Relaxed point defects in Al2CoO4 (Pnma)

Each is one defect in a periodic cell, named by the atoms that it adds and removes. Nearby atoms may have rearranged, and its site needn't be the most stable one. Unless it was free, the lattice is the bulk crystal's, which may come from another functional.

One O vacancy (Al32Co16O63), relaxed in r2SCAN+rVV10+U:
111
Lattice="0 -5.8017 -9.53 0 0 -19.0599 10.0163 11.6035 9.53" pbc="T T T"
Al 1.052 -4.53 -26.555
O 0.795 -4.346 -24.819
Al 0.004 -5.795 -23.821
Al 0.009 -2.91 -23.842
O 1.519 -2.955 -22.653
Al 0.912 -4.348 -21.77
Co 2.278 -1.447 -21.498
O 5.811 1.445 -20.451
O 3.486 -0.059 -20.266
O 0.607 -1.423 -20.168
O 0.808 -4.341 -20.043
Co 2.732 1.421 -19.087
Al 5.935 1.446 -18.726
O 1.508 -2.891 -17.889
O 4.39 1.453 -17.791
O 6.541 2.838 -17.838
Al 0.941 -4.312 -17.006
Co 2.188 -1.22 -16.855
Al 5.017 2.901 -16.676
O 5.816 1.451 -15.69
O 5.652 4.352 -15.566
O 3.49 -0.04 -15.512
O 3.5 2.96 -15.508
O 0.647 -1.437 -15.4
O 8.492 5.74 -15.447
O 0.805 -4.345 -15.282
Al 4.105 4.354 -14.626
Al 0.012 -2.898 -14.292
Co 2.722 1.461 -14.35
Co 7.299 4.352 -14.234
Al 5.911 1.449 -13.966
O 9.382 7.253 -13.179
O 1.524 -2.962 -13.119
O 1.523 0.061 -13.121
O 6.528 2.842 -13.082
O 6.531 5.862 -13.078
O 4.369 1.454 -13.022
O 4.213 4.354 -12.899
Al 0.924 -4.359 -12.242
Co 2.286 -1.452 -11.969
Al 5.004 -0.003 -11.916
Al 5.007 2.901 -11.914
Al 5.015 5.802 -11.912
Co 7.74 7.233 -11.856
O 5.803 1.454 -10.923
O 5.65 4.351 -10.8
O 3.489 -0.061 -10.746
O 3.488 2.966 -10.748
O 8.518 5.728 -10.685
O 8.495 8.747 -10.694
O 0.663 -1.465 -10.617
O 0.801 -4.395 -10.507
Al 4.108 4.35 -9.86
Co 2.737 1.458 -9.591
Al 0.039 -2.921 -9.491
Al 0.02 0 -9.515
Co 7.304 4.344 -9.466
Al 10.012 8.71 -9.529
Al 5.918 1.456 -9.197
O 9.201 10.169 -8.55
O 1.551 -3.024 -8.35
O 1.54 0.08 -8.354
O 9.4 7.26 -8.412
O 4.369 1.451 -8.263
O 6.523 2.847 -8.311
O 6.54 5.855 -8.311
O 4.191 4.369 -8.135
Co 2.282 -1.471 -7.206
Al 4.983 2.902 -7.14
Al 5.016 5.802 -7.143
Co 7.752 7.253 -7.084
Al 9.117 10.167 -6.816
O 5.81 1.45 -6.161
O 3.494 -0.062 -5.985
O 3.49 2.946 -5.981
O 5.63 4.356 -6.036
O 0.646 -1.45 -5.876
O 8.503 5.742 -5.931
O 8.514 8.769 -5.933
Al 4.062 4.346 -5.11
Al 0.008 0 -4.769
Co 2.737 1.454 -4.83
Co 7.279 4.35 -4.718
Al 5.92 1.453 -4.435
O 9.23 10.148 -3.761
O 1.528 0.055 -3.603
O 6.524 5.862 -3.55
O 9.389 7.248 -3.648
O 4.374 1.445 -3.49
O 6.529 2.841 -3.544
O 4.207 4.351 -3.38
Al 5.003 2.897 -2.385
Co 7.727 7.267 -2.347
Al 9.134 10.132 -2.032
O 5.638 4.345 -1.274
O 3.484 2.949 -1.215
O 8.438 5.724 -1.205
O 8.524 8.738 -1.143
Al 4.089 4.343 -0.333
Al 9.888 5.815 -0.066
Co 7.262 4.34 0.056
O 9.247 10.136 1
O 9.446 7.178 1.123
O 6.534 5.866 1.214
O 4.218 4.348 1.392
Al 5.011 5.803 2.383
Co 7.749 7.25 2.448
Al 9.116 10.148 2.721
O 8.492 8.761 3.598
O 9.219 10.147 5.74
Al 9.079 10.128 7.456
